Relaxed crystal structures

NaPdH2 (R-3m), relaxed in r2SCAN:
{"group": "R-3m", "cell": {"a": 3.05, "c": 16.829}, "sites": [["Pd", "3a", 0, 0, 0], ["Na", "3b", 0, 0, 0.5], ["H", "6c", 0, 0, 0.0964]]}

NaNiH2 (P4/mmm), relaxed in r2SCAN:
{"group": "P4/mmm", "cell": {"a": 3.275, "c": 3.551}, "sites": [["Ni", "1a", 0, 0, 0], ["H", "2f", 0, 0.5, 0], ["Na", "1d", 0.5, 0.5, 0.5]]}

NaPdH (P-6m2), relaxed in r2SCAN:
{"group": "P-6m2", "cell": {"a": 3.126, "c": 4.746}, "sites": [["Na", "1a", 0, 0, 0], ["H", "1b", 0, 0, 0.5], ["Pd", "1d", "1/3", "2/3", 0.5]]}
